Relaxed structures from a DFT study of Si substituting for Ni at the Σ11 (113)[1-10] symmetric tilt grain boundary in fluorite NiSi2

They can include metastable forms and reference structures, such as a clean host or a free molecule. Learned potentials proposed many of the starting structures, and made any amorphous part.

A periodic cell (Ni41Si85), relaxed in r2SCAN with the first 21 atoms held:
126
Lattice="5.7128 -6.3158 0 5.7128 6.3158 0 0 0 23.3645" pbc="T T T"
Si 3.197 -3.366 0
Si 7.006 -3.366 0
Si 5.135 -1.866 0
Si 8.944 -1.866 0
Ni 1.745 0.496 0
Ni 5.553 0.496 0
Ni 9.362 0.496 0
Si 5.102 2.95 0
Si 7.039 4.45 0
Si 3.672 -0.09 1.33
Si 7.48 -0.09 1.33
Si 11.289 -0.09 1.33
Ni 3.865 -2.356 1.942
Ni 7.674 -2.356 1.942
Ni 5.769 3.96 1.942
Ni 3.865 -2.356 21.422
Ni 7.674 -2.356 21.422
Ni 5.769 3.96 21.422
Si 3.672 -0.09 22.034
Si 7.48 -0.09 22.034
Si 11.289 -0.09 22.034
Si 1.862 1.625 2.087
Si 5.67 1.624 2.087
Si 9.479 1.625 2.085
Si 5.743 -2.876 3.056
Si 3.838 3.441 3.059
Si 7.646 3.44 3.057
Ni 5.688 -5.23 3.346
Ni 3.787 1.087 3.349
Ni 7.597 1.086 3.346
Si 3.81 -1.18 3.857
Si 7.621 -1.182 3.856
Si 5.713 5.134 3.856
Si 1.887 0.544 4.567
Si 5.7 0.54 4.567
Si 9.507 0.539 4.571
Ni 1.91 -1.709 5.137
Ni 5.723 -1.713 5.132
Ni 9.532 -1.713 5.136
Si 5.693 -4.02 5.34
Si 3.792 2.295 5.346
Si 7.603 2.298 5.339
Si 3.818 -2.276 6.318
Si 7.628 -2.276 6.322
Si 5.72 4.04 6.327
Ni 1.881 1.733 6.534
Ni 5.702 1.729 6.534
Ni 9.505 1.732 6.536
Si 1.911 -0.516 7.093
Si 5.723 -0.524 7.089
Si 9.534 -0.522 7.099
Si 5.699 -5.105 7.816
Si 3.797 1.202 7.799
Si 7.61 1.213 7.807
Ni 3.825 -1.057 8.314
Ni 7.638 -1.072 8.322
Ni 5.728 5.25 8.335
Si 3.774 -3.408 8.605
Si 7.584 -3.429 8.613
Si 5.673 2.887 8.605
Si 1.943 -1.577 9.561
Si 5.73 -1.604 9.572
Si 9.577 -1.647 9.594
Ni 5.646 -3.909 9.737
Ni 3.743 2.347 9.73
Ni 7.561 2.411 9.735
Si 7.605 0.153 10.242
Si 0.218 0.167 10.302
Si 3.948 0.095 10.351
Si 4.322 -4.076 11.682
Si 6.394 -2.872 11.681
Ni 5.884 -0.493 11.683
Ni 2.045 -0.441 11.68
Si 9.593 -0.07 11.682
Si 2.5 1.889 11.682
Si 6.332 1.861 11.683
Si 4.499 3.309 11.682
Si 8.134 3.542 11.68
Si 3.946 0.093 13.014
Si 0.216 0.166 13.056
Si 7.606 0.15 13.125
Ni 5.649 -3.912 13.626
Ni 3.745 2.343 13.634
Ni 7.567 2.408 13.627
Si 9.571 -1.652 13.772
Si 1.943 -1.58 13.8
Si 5.728 -1.608 13.794
Si 3.778 -3.409 14.76
Si 7.587 -3.431 14.752
Si 5.677 2.883 14.757
Ni 7.636 -1.076 15.044
Ni 5.726 5.247 15.022
Ni 3.823 -1.061 15.05
Si 5.699 -5.109 15.547
Si 3.798 1.199 15.566
Si 7.612 1.21 15.558
Si 1.909 -0.518 16.269
Si 5.722 -0.526 16.275
Si 9.534 -0.523 16.262
Ni 1.881 1.73 16.83
Ni 5.704 1.727 16.829
Ni 9.507 1.73 16.828
Si 3.817 -2.278 17.048
Si 7.626 -2.279 17.045
Si 5.718 4.039 17.035
Si 5.695 -4.02 18.023
Si 3.793 2.294 18.015
Si 7.605 2.297 18.024
Ni 1.908 -1.71 18.226
Ni 5.721 -1.713 18.234
Ni 9.532 -1.713 18.227
Si 1.886 0.542 18.798
Si 5.7 0.54 18.798
Si 9.507 0.538 18.795
Si 3.807 -1.178 19.507
Si 7.621 -1.181 19.507
Si 5.712 5.135 19.507
Ni 5.689 -5.229 20.019
Ni 3.787 1.089 20.015
Ni 7.598 1.087 20.019
Si 5.741 -2.878 20.309
Si 3.837 3.441 20.304
Si 7.645 3.439 20.306
Si 1.863 1.625 21.276
Si 5.671 1.625 21.276
Si 9.48 1.625 21.278

A periodic cell (Ni41Si85), relaxed in r2SCAN with the first 21 atoms held:
126
Lattice="5.7128 -6.3158 0 5.7128 6.3158 0 0 0 23.3645" pbc="T T T"
Si 3.197 -3.366 0
Si 7.006 -3.366 0
Si 5.135 -1.866 0
Si 8.944 -1.866 0
Ni 1.745 0.496 0
Ni 5.553 0.496 0
Ni 9.362 0.496 0
Si 5.102 2.95 0
Si 7.039 4.45 0
Si 3.672 -0.09 1.33
Si 7.48 -0.09 1.33
Si 11.289 -0.09 1.33
Ni 3.865 -2.356 1.942
Ni 7.674 -2.356 1.942
Ni 5.769 3.96 1.942
Ni 3.865 -2.356 21.422
Ni 7.674 -2.356 21.422
Ni 5.769 3.96 21.422
Si 3.672 -0.09 22.034
Si 7.48 -0.09 22.034
Si 11.289 -0.09 22.034
Si 1.857 1.623 2.088
Si 5.668 1.624 2.085
Si 9.475 1.624 2.087
Si 5.739 -2.889 3.05
Si 3.835 3.436 3.062
Si 7.644 3.432 3.055
Ni 5.681 -5.24 3.349
Ni 3.785 1.082 3.345
Ni 7.589 1.081 3.343
Si 7.61 -1.184 3.848
Si 3.793 -1.187 3.85
Si 5.706 5.123 3.862
Si 1.885 0.511 4.554
Si 5.694 0.538 4.571
Si 9.493 0.538 4.576
Ni 1.903 -1.733 5.134
Ni 5.695 -1.729 5.118
Ni 9.52 -1.72 5.15
Si 5.679 -4.041 5.342
Si 3.787 2.28 5.34
Si 7.594 2.285 5.335
Si 7.598 -2.365 6.26
Si 3.797 -2.278 6.338
Si 5.724 4.044 6.346
Ni 1.88 1.672 6.513
Ni 5.689 1.747 6.536
Ni 9.489 1.733 6.552
Si 5.647 -0.501 7.046
Si 1.908 -0.55 7.104
Si 9.592 -0.513 7.09
Si 5.693 -5.114 7.829
Si 3.799 1.22 7.831
Si 7.59 1.326 7.853
Ni 3.805 -1.041 8.34
Si 7.608 -1.056 8.364
Ni 5.746 5.261 8.361
Si 7.577 -3.529 8.59
Si 3.777 -3.394 8.636
Si 5.681 2.913 8.638
Si 1.951 -1.553 9.635
Si 5.647 -1.612 9.671
Si 9.66 -1.566 9.716
Ni 5.653 -3.933 9.752
Ni 3.744 2.417 9.754
Ni 7.562 2.446 9.789
Si 0.164 0.144 10.389
Si 3.94 0.158 10.368
Si 7.815 0.204 10.466
Si 4.403 -4.381 11.709
Si 6.36 -2.908 11.7
Ni 2.085 -0.429 11.725
Ni 5.893 -0.436 11.709
Si 2.504 1.918 11.728
Si 6.317 1.935 11.739
Si 4.455 3.396 11.725
Si 8.257 3.441 11.719
Ni 9.715 -0.41 11.765
Si 3.965 0.136 13.045
Si 0.169 0.149 13.061
Si 7.762 0.144 13.075
Ni 5.671 -3.909 13.649
Ni 3.772 2.397 13.659
Ni 7.577 2.411 13.662
Si 1.956 -1.574 13.807
Si 5.767 -1.579 13.791
Si 9.579 -1.582 13.817
Si 3.795 -3.394 14.772
Si 7.602 -3.395 14.766
Si 5.699 2.921 14.776
Ni 3.842 -1.045 15.057
Ni 7.645 -1.048 15.064
Ni 5.75 5.271 15.068
Si 5.719 -5.093 15.564
Si 3.818 1.218 15.57
Si 7.624 1.223 15.572
Si 1.932 -0.502 16.281
Si 5.735 -0.504 16.277
Si 9.546 -0.503 16.277
Ni 1.903 1.747 16.84
Ni 5.712 1.746 16.846
Ni 9.521 1.746 16.844
Si 3.829 -2.261 17.053
Si 7.636 -2.262 17.055
Si 5.736 4.054 17.059
Si 5.711 -4.005 18.028
Si 3.806 2.311 18.028
Si 7.615 2.31 18.029
Ni 1.926 -1.698 18.24
Ni 5.731 -1.697 18.238
Ni 9.54 -1.697 18.237
Si 1.898 0.552 18.804
Si 5.706 0.552 18.807
Si 9.515 0.552 18.805
Si 3.82 -1.17 19.514
Si 7.627 -1.172 19.511
Si 5.723 5.145 19.512
Ni 5.7 -5.221 20.023
Ni 3.793 1.096 20.023
Ni 7.603 1.094 20.024
Si 5.744 -2.87 20.31
Si 3.84 3.446 20.309
Si 7.649 3.445 20.312
Si 1.869 1.629 21.28
Si 5.678 1.629 21.279
Si 9.486 1.629 21.279

A periodic cell (Ni41Si85), relaxed in r2SCAN with the first 21 atoms held:
126
Lattice="5.7128 -6.3158 0 5.7128 6.3158 0 0 0 23.3645" pbc="T T T"
Si 3.197 -3.366 0
Si 7.006 -3.366 0
Si 5.135 -1.866 0
Si 8.944 -1.866 0
Ni 1.745 0.496 0
Ni 5.553 0.496 0
Ni 9.362 0.496 0
Si 5.102 2.95 0
Si 7.039 4.45 0
Si 3.672 -0.09 1.33
Si 7.48 -0.09 1.33
Si 11.289 -0.09 1.33
Ni 3.865 -2.356 1.942
Ni 7.674 -2.356 1.942
Ni 5.769 3.96 1.942
Ni 3.865 -2.356 21.422
Ni 7.674 -2.356 21.422
Ni 5.769 3.96 21.422
Si 3.672 -0.09 22.034
Si 7.48 -0.09 22.034
Si 11.289 -0.09 22.034
Si 1.855 1.621 2.086
Si 5.669 1.622 2.085
Si 9.476 1.623 2.083
Si 5.742 -2.881 3.062
Si 3.836 3.433 3.052
Si 7.643 3.435 3.059
Ni 5.679 -5.237 3.347
Ni 3.78 1.079 3.345
Ni 7.596 1.078 3.341
Si 3.805 -1.189 3.864
Si 7.618 -1.189 3.856
Si 5.705 5.127 3.853
Si 1.874 0.532 4.563
Si 5.7 0.529 4.554
Si 9.498 0.523 4.571
Ni 1.896 -1.72 5.137
Ni 5.726 -1.72 5.141
Ni 9.525 -1.733 5.141
Si 5.679 -4.03 5.341
Si 3.78 2.282 5.328
Si 7.6 2.284 5.335
Si 3.807 -2.309 6.314
Si 7.632 -2.281 6.337
Si 5.706 4.036 6.333
Ni 1.852 1.721 6.536
Ni 5.711 1.713 6.523
Ni 9.492 1.706 6.531
Si 1.869 -0.554 7.105
Si 5.741 -0.554 7.105
Si 9.519 -0.53 7.097
Si 3.789 1.074 7.618
Si 5.67 -5.113 7.833
Si 7.606 1.2 7.833
Ni 3.804 -1.113 8.309
Ni 7.657 -1.067 8.371
Ni 5.692 5.252 8.365
Si 3.743 -3.442 8.612
Si 7.515 -3.413 8.609
Si 5.684 2.899 8.589
Si 1.911 -1.58 9.611
Si 5.732 -1.561 9.566
Si 9.564 -1.407 9.697
Si 3.722 2.207 9.741
Ni 5.624 -3.9 9.752
Ni 7.514 2.406 9.757
Si 5.817 -6.149 10.371
Si 3.889 -0.065 10.422
Si 7.712 0.175 10.382
Si 6.256 -2.792 11.644
Si 4.348 -4.346 11.696
Ni 2.023 -0.418 11.743
Ni 5.848 -0.418 11.706
Si 6.225 1.961 11.711
Si 4.232 3.422 11.715
Si 8.195 3.432 11.695
Ni 9.638 -0.377 11.774
Si 2.072 1.876 12.343
Si 5.809 -6.202 13.04
Si 3.944 0.145 13.046
Si 7.72 0.172 13.05
Ni 5.726 -3.928 13.603
Ni 7.536 2.424 13.638
Ni 3.77 2.423 13.712
Si 1.933 -1.576 13.811
Si 5.748 -1.565 13.794
Si 9.551 -1.552 13.839
Si 3.798 -3.403 14.727
Si 7.595 -3.368 14.802
Si 5.697 2.946 14.791
Ni 3.837 -1.055 15.046
Ni 7.623 -1.039 15.055
Ni 5.737 5.296 15.066
Si 5.711 -5.081 15.565
Si 3.833 1.208 15.603
Si 7.611 1.233 15.554
Si 1.929 -0.501 16.275
Si 5.725 -0.499 16.287
Si 9.53 -0.492 16.277
Ni 1.902 1.756 16.825
Ni 9.517 1.757 16.816
Ni 5.718 1.753 16.852
Si 3.823 -2.259 17.046
Si 7.629 -2.244 17.072
Si 5.73 4.065 17.062
Si 5.704 -4.003 18.021
Si 3.805 2.315 18.032
Si 7.62 2.319 18.026
Ni 1.922 -1.688 18.235
Ni 5.723 -1.696 18.242
Ni 9.535 -1.688 18.234
Si 1.898 0.559 18.801
Si 5.706 0.554 18.812
Si 9.514 0.563 18.795
Si 3.814 -1.169 19.515
Si 7.624 -1.167 19.518
Si 5.721 5.147 19.514
Ni 5.697 -5.217 20.015
Ni 3.792 1.098 20.023
Ni 7.606 1.099 20.02
Si 5.743 -2.868 20.312
Si 3.839 3.452 20.31
Si 7.649 3.451 20.309
Si 1.865 1.628 21.281
Si 5.677 1.628 21.28
Si 9.487 1.629 21.279

A slab (Ni41Si85), relaxed in r2SCAN with the first 21 atoms held:
126
Lattice="5.7128 -6.3158 0 5.7128 6.3158 0 0 0 35.05" pbc="T T F"
Ni 3.911 -2.376 16.39
Ni 7.72 -2.376 16.39
Ni 5.816 3.94 16.39
Si 3.719 -0.104 16.989
Si 7.528 -0.104 16.989
Si 5.624 6.212 16.989
Si 3.239 -3.394 18.323
Si 7.047 -3.394 18.323
Si 5.179 -1.893 18.329
Si 8.988 -1.893 18.329
Ni 1.791 0.472 18.328
Ni 5.599 0.472 18.328
Ni 9.408 0.472 18.328
Si 5.143 2.922 18.323
Si 7.084 4.423 18.329
Si 3.718 -0.099 19.673
Si 7.527 -0.099 19.673
Si 5.623 6.217 19.673
Ni 3.9 -2.373 20.252
Ni 7.709 -2.373 20.252
Ni 5.804 3.943 20.252
Si 5.751 -2.819 6.494
Si 3.846 3.497 6.494
Si 7.655 3.497 6.493
Ni 1.943 -0.486 6.905
Ni 5.751 -0.486 6.905
Ni 9.56 -0.486 6.905
Si 1.937 1.871 7.08
Si 5.746 1.871 7.081
Si 9.554 1.871 7.081
Si 5.752 -6.233 7.936
Si 3.848 0.082 7.936
Si 7.656 0.083 7.936
Ni 5.747 -3.961 8.573
Ni 3.842 2.354 8.573
Ni 7.651 2.355 8.573
Si 1.941 -1.663 8.808
Si 5.749 -1.663 8.808
Si 9.558 -1.663 8.808
Si 3.843 -3.409 9.692
Si 7.651 -3.409 9.692
Si 5.747 2.907 9.692
Ni 3.846 -1.093 10.035
Ni 7.655 -1.093 10.035
Ni 5.751 5.222 10.035
Si 5.743 -5.146 10.487
Si 3.839 1.17 10.487
Si 7.647 1.17 10.487
Si 1.942 -0.554 11.23
Si 5.75 -0.554 11.23
Si 9.559 -0.554 11.23
Ni 1.932 1.721 11.744
Ni 5.741 1.721 11.744
Ni 9.549 1.721 11.744
Si 3.851 -2.288 12.029
Si 7.659 -2.288 12.029
Si 5.755 4.028 12.03
Si 5.74 -4.034 12.955
Si 3.836 2.282 12.955
Si 7.645 2.282 12.956
Ni 1.947 -1.727 13.212
Ni 5.755 -1.727 13.212
Ni 9.564 -1.727 13.212
Si 1.933 0.531 13.732
Si 5.741 0.531 13.732
Si 9.55 0.531 13.732
Si 3.847 -1.198 14.478
Si 7.656 -1.198 14.477
Si 5.751 5.118 14.478
Ni 5.735 -5.241 14.959
Ni 3.83 1.075 14.959
Ni 7.639 1.075 14.959
Si 5.787 -2.893 15.27
Si 3.883 3.423 15.27
Si 7.691 3.423 15.27
Si 1.905 1.607 16.232
Si 5.714 1.606 16.232
Si 9.523 1.607 16.231
Si 1.897 1.611 20.423
Si 5.706 1.612 20.423
Si 9.515 1.613 20.424
Si 5.776 -2.89 21.38
Si 3.872 3.429 21.375
Si 7.679 3.425 21.379
Ni 5.726 -5.232 21.7
Ni 3.823 1.088 21.701
Ni 7.631 1.084 21.701
Si 3.833 -1.192 22.17
Si 7.644 -1.192 22.163
Si 5.734 5.124 22.163
Si 1.923 0.539 22.933
Si 5.734 0.538 22.934
Si 9.541 0.547 22.938
Ni 1.926 -1.72 23.419
Ni 5.747 -1.722 23.422
Ni 9.549 -1.721 23.431
Si 5.726 -4.018 23.702
Si 3.825 2.292 23.701
Si 7.636 2.3 23.701
Si 7.645 -2.275 24.615
Si 3.835 -2.238 24.633
Si 5.743 4.04 24.612
Ni 1.912 1.74 24.917
Ni 5.739 1.738 24.918
Ni 9.537 1.776 24.922
Si 1.907 -0.546 25.403
Si 5.76 -0.55 25.404
Si 9.545 -0.518 25.392
Si 3.827 1.245 26.138
Si 5.715 -5.128 26.189
Si 7.655 1.189 26.191
Ni 3.832 -0.985 26.548
Ni 7.673 -1.099 26.578
Ni 5.709 5.218 26.57
Si 7.608 -3.395 26.978
Si 3.834 -3.308 27.033
Si 5.773 2.927 26.975
Si 1.924 -1.539 28.005
Si 5.732 -1.543 27.994
Si 9.548 -1.365 28.04
Ni 5.726 -3.891 28.056
Ni 7.655 2.429 28.058
Si 3.838 2.425 28.309
Si 5.77 -6.164 28.594
Si 7.612 0.158 28.59
Si 3.833 -0.095 28.709

A slab (Ni41Si85), relaxed in r2SCAN with the first 21 atoms held:
126
Lattice="5.7128 -6.3158 0 5.7128 6.3158 0 0 0 35.05" pbc="T T F"
Ni 3.911 -2.376 16.39
Ni 7.72 -2.376 16.39
Ni 5.816 3.94 16.39
Si 3.719 -0.104 16.989
Si 7.528 -0.104 16.989
Si 5.624 6.212 16.989
Si 3.239 -3.394 18.323
Si 7.047 -3.394 18.323
Si 5.179 -1.893 18.329
Si 8.988 -1.893 18.329
Ni 1.791 0.472 18.328
Ni 5.599 0.472 18.328
Ni 9.408 0.472 18.328
Si 5.143 2.922 18.323
Si 7.084 4.423 18.329
Si 3.718 -0.099 19.673
Si 7.527 -0.099 19.673
Si 5.623 6.217 19.673
Ni 3.9 -2.373 20.252
Ni 7.709 -2.373 20.252
Ni 5.804 3.943 20.252
Si 3.84 3.328 6.4
Si 5.773 -2.759 6.467
Si 7.625 3.561 6.471
Si 9.562 -0.444 6.639
Ni 5.745 -0.453 6.934
Ni 1.942 -0.449 6.933
Si 1.929 1.892 7.07
Si 5.744 1.888 7.08
Si 9.553 2.067 7.055
Si 5.763 -6.254 8.004
Si 3.843 0.13 7.951
Si 7.639 0.057 7.998
Ni 5.716 -3.983 8.537
Ni 7.676 2.332 8.534
Ni 3.838 2.429 8.567
Si 1.954 -1.672 8.81
Si 5.734 -1.674 8.811
Si 9.557 -1.614 8.826
Si 3.838 -3.387 9.704
Si 7.625 -3.421 9.697
Si 5.764 2.893 9.697
Ni 3.843 -1.068 10.036
Ni 7.647 -1.11 10.041
Ni 5.753 5.203 10.041
Si 5.745 -5.153 10.492
Si 3.836 1.197 10.478
Si 7.644 1.164 10.489
Si 5.747 -0.55 11.24
Si 9.555 -0.56 11.241
Si 1.939 -0.549 11.24
Ni 1.924 1.721 11.744
Ni 5.745 1.719 11.743
Ni 9.548 1.718 11.73
Si 3.85 -2.286 12.034
Si 7.659 -2.296 12.038
Si 5.753 4.019 12.037
Si 5.736 -4.035 12.959
Si 3.835 2.285 12.951
Si 7.645 2.28 12.959
Ni 1.944 -1.731 13.21
Ni 5.753 -1.731 13.211
Ni 9.562 -1.725 13.216
Si 1.93 0.527 13.733
Si 5.744 0.527 13.733
Si 9.55 0.531 13.737
Si 3.845 -1.198 14.479
Si 7.653 -1.198 14.482
Si 5.75 5.117 14.481
Ni 5.734 -5.24 14.96
Ni 3.831 1.076 14.951
Ni 7.639 1.076 14.96
Si 5.788 -2.893 15.275
Si 3.883 3.422 15.274
Si 7.691 3.423 15.274
Si 1.907 1.607 16.232
Si 5.712 1.607 16.232
Si 9.522 1.608 16.234
Si 1.896 1.614 20.427
Si 5.703 1.614 20.426
Si 9.512 1.614 20.427
Si 5.775 -2.888 21.382
Si 3.871 3.428 21.382
Si 7.679 3.428 21.382
Ni 5.723 -5.227 21.699
Ni 3.819 1.089 21.7
Ni 7.627 1.089 21.699
Si 3.832 -1.189 22.165
Si 7.641 -1.188 22.165
Si 5.737 5.127 22.165
Si 1.921 0.548 22.94
Si 5.73 0.548 22.94
Si 9.538 0.548 22.94
Ni 1.931 -1.716 23.414
Ni 5.739 -1.717 23.414
Ni 9.547 -1.716 23.414
Si 5.727 -4.016 23.712
Si 3.822 2.3 23.712
Si 7.631 2.299 23.712
Si 3.834 -2.265 24.618
Si 7.643 -2.265 24.617
Si 5.739 4.05 24.617
Ni 1.918 1.759 24.919
Ni 5.727 1.759 24.919
Ni 9.535 1.759 24.919
Si 1.93 -0.53 25.4
Si 5.738 -0.53 25.399
Si 9.547 -0.53 25.399
Si 5.728 -5.104 26.186
Si 3.824 1.212 26.186
Si 7.633 1.212 26.186
Ni 3.834 -1.063 26.53
Ni 7.643 -1.063 26.529
Ni 5.738 5.253 26.529
Si 3.832 -3.354 27.046
Si 7.641 -3.353 27.046
Si 5.736 2.962 27.045
Si 1.925 -1.545 27.979
Si 5.734 -1.545 27.98
Si 9.542 -1.545 27.979
Ni 5.736 -3.907 28.077
Ni 3.831 2.408 28.077
Ni 7.64 2.408 28.076
Si 5.739 -6.203 28.564
Si 3.835 0.113 28.564
Si 7.643 0.113 28.564
